Relaxed surfaces of Ag2GaIO6 (R-3)

Miller indices refer to the conventional cell with roughly a = 5.3 Å, c = 13.3 Å. A slab's termination, or an adsorbate's site, needn't be the most stable one. Unless it was free, the lattice is the bulk crystal's, which may come from another functional.

A (01-12) slab (12 Ag, 6 Ga, 6 I and 36 O atoms), relaxed in r2SCAN+rVV10:
60
Lattice="7.6564 0 0 0.0069 7.6564 0 0 0 25.8846" pbc="T T F"
O 4.082 5.942 6.987
O 5.462 3.658 7.41
I 3.715 4.071 7.36
O 1.585 7.295 7.531
O 3.13 1.833 7.573
Ga 3.371 7.591 7.68
Ag 1.141 1.409 8.455
Ag 1.126 5.439 8.461
Ag 5.719 1.926 8.917
Ag 6.094 5.938 8.902
O 3.365 4.297 9.135
O 7.259 0.302 9.226
O 0.452 3.38 9.165
O 4.3 7.341 9.258
O 5.85 4.005 10.546
O 2.026 0.209 10.637
O 4.122 1.884 10.729
O 0.267 5.632 10.657
I 0.054 3.776 11.012
Ga 0.022 0.036 11.058
I 3.838 0.029 11.078
Ga 3.852 3.835 11.067
O 7.474 1.97 11.416
O 1.905 3.627 11.429
O 3.652 5.815 11.375
O 5.695 7.481 11.452
O 3.479 0.35 12.932
O 7.326 4.153 12.858
Ag 1.925 5.711 12.882
Ag 5.751 5.74 12.916
Ag 5.758 1.934 12.969
Ag 1.928 1.963 13.003
O 4.183 3.52 13.026
O 0.373 7.324 12.953
O 5.814 0.192 14.433
O 0.2 1.858 14.51
O 1.947 4.046 14.456
O 4.035 5.704 14.469
Ga 7.657 3.839 14.818
I 0.014 7.645 14.807
Ga 3.831 7.638 14.827
I 3.799 3.898 14.873
O 3.586 2.042 15.227
O 7.387 5.789 15.156
O 1.826 7.465 15.247
O 5.659 3.669 15.339
O 7.209 0.332 16.627
O 3.4 4.294 16.719
O 4.25 7.372 16.659
O 0.488 3.377 16.75
Ag 5.414 1.735 16.982
Ag 5.79 5.748 16.968
Ag 2.727 2.234 17.423
Ag 2.711 6.264 17.43
Ga 0.482 0.083 18.204
O 0.722 5.841 18.312
O 2.267 0.378 18.353
I 0.137 3.603 18.525
O 6.047 4.016 18.474
O 7.427 1.731 18.898

A (01-12) slab (6 Ag, 3 Ga, 3 I and 18 O atoms), relaxed in r2SCAN+rVV10 with the first 10 atoms held:
30
Lattice="5.4115 0 0 0 5.4164 0 0 0 24.3147" pbc="T T F"
O 5.009 0.021 11.028
Ag 2.706 0.012 11.082
Ag 0 2.71 11.075
O 3.108 2.702 11.129
O 1.194 1.594 12.699
O 1.596 4.244 12.718
Ga 0 0.01 12.993
I 2.706 2.718 12.993
O 3.815 1.192 13.268
O 4.217 3.842 13.286
Ag 0.2 2.817 7.226
Ag 2.733 0.369 7.27
O 2.4 2.568 7.294
O 0.447 5.357 7.34
O 3.91 4.367 8.812
O 4.392 1.582 8.874
Ga 2.714 2.778 9.121
I 0.044 0.024 9.16
O 1.116 3.91 9.517
O 1.524 1.137 9.55
O 2.21 2.768 14.798
O 0.609 0.026 15.104
Ag 5.369 2.653 15.082
Ag 2.932 5.359 15.089
O 4.108 1.37 16.357
O 4.17 3.978 16.374
Ga 2.749 2.692 16.648
I 0.287 5.408 16.985
O 1.498 1.402 17.284
O 1.575 4.07 17.269

A (10-11) slab (12 Ag, 6 Ga, 6 I and 36 O atoms), relaxed in r2SCAN+rVV10 with the first 22 atoms held:
60
Lattice="5.4164 0 0 -0.0098 9.3758 0 0 0 27.6573" pbc="T T F"
I 5.411 3.126 11.619
I 2.698 7.814 11.619
O 2.693 0.192 12.366
O 5.396 4.88 12.366
O 1.521 2.71 12.684
Ag 2.706 4.686 12.722
O 4.224 7.398 12.684
Ag -0.007 9.374 12.722
O 4.287 2.494 13.023
O 1.574 7.181 13.023
Ga 2.703 1.565 13.829
Ga 5.407 6.252 13.829
O 1.119 0.635 14.634
O 3.823 5.323 14.634
Ag 5.404 3.131 14.936
Ag 2.691 7.818 14.936
O 3.886 0.419 14.973
O 1.172 5.106 14.973
O 2.714 2.937 15.291
O 0.001 7.625 15.291
I 5.411 0.003 16.038
I 2.698 4.691 16.038
O 3.482 7.34 6.559
I 4.845 6.257 7.158
Ag 2.579 8.81 7.733
O 0.965 4.931 7.875
Ag 0.013 2.839 8.115
O 0.298 7.548 8.116
O 4.171 1.018 8.454
O 3.829 5.418 8.496
O 1.392 0.896 8.587
Ga 2.083 5.194 9.297
Ga 5.397 0.057 9.565
Ag 2.753 2.058 9.663
O 1.31 3.637 10.235
O 3.811 8.327 10.186
O 4.049 3.567 10.448
Ag 5.226 6.216 10.425
O 1.147 8.16 10.579
O 2.664 6.037 10.866
O 0.057 1.383 10.955
O 5.35 1.746 16.703
O 2.733 6.468 16.791
O 4.25 4.344 17.079
Ag 0.171 6.288 17.233
O 1.347 8.938 17.209
O 4.087 8.868 17.422
O 1.585 4.177 17.471
Ag 2.653 1.072 17.994
Ga 0.009 3.072 18.092
Ga 3.314 7.311 18.361
O 4.015 2.233 19.07
O 1.236 2.111 19.203
O 1.568 7.087 19.161
Ag 5.393 0.291 19.542
O 5.099 4.957 19.541
O 4.431 7.574 19.783
Ag 2.818 3.694 19.924
I 0.552 6.248 20.5
O 1.915 5.164 21.098

A (20-25) slab (12 Ag, 6 Ga, 6 I and 36 O atoms), relaxed in r2SCAN+rVV10 with the first 24 atoms held:
60
Lattice="5.4115 0 0 -2.7057 11.803 0 0 0 24.6449" pbc="T T F"
Ga 0 8.702 10.27
O 3.9 4.43 10.418
O 0.402 10.611 10.734
Ag 2.706 10.56 10.714
O 1.11 4.891 10.94
I 2.706 0.625 11.149
O 1.596 8.161 11.357
O 2.304 2.442 11.563
Ag 0 2.493 11.584
O -1.194 8.622 11.879
Ga 2.706 4.351 12.027
O 1.194 0.08 12.175
Ag 0 6.209 12.47
O 3.108 6.26 12.491
O 3.815 0.54 12.697
I 2.706 8.077 12.905
O 4.302 3.81 13.114
Ag 0 9.945 13.34
O 2.304 9.894 13.32
O 1.512 4.271 13.636
Ga 0 0 13.784
O 1.194 7.532 13.931
O 0.402 1.909 14.247
Ag 2.706 1.858 14.227
O 2.738 9.088 6.546
Ag 2.107 0.931 7.269
Ag -1.386 7.36 7.321
O 3.654 2.269 7.419
O 0.178 0.196 7.481
O -1.126 5.187 7.884
Ag 2.58 3.886 8.022
I 2.21 9.984 8.019
O 1.414 5.588 8.37
Ga 4.965 1.617 8.521
O 1.044 8.593 8.682
O 0.518 3.224 8.914
O -1.693 9.366 8.953
I -0.031 5.019 9.434
O 1.658 0.714 9.657
Ag 2.648 6.935 9.71
O -0.481 6.807 9.911
O 4.296 1.076 10.181
O -1.612 8.085 14.399
I 0.058 3.768 14.639
O -1.086 11.332 14.841
O -0.657 5.639 15.238
O 4.047 0.137 15.359
Ga -0.034 7.456 15.489
O 0.492 9.359 15.876
O 1.87 4.198 16.232
Ag 2.974 5.933 16.267
I -0.182 11.084 16.448
Ag 2.431 8.805 16.697
Ga 2.775 2.766 16.778
O 1.364 7.047 16.785
O 4.532 2.774 16.932
O -1.388 7.511 16.918
Ag -0.143 0.827 17.033
O -2.002 10.598 17.13
O 1.987 1.206 17.217
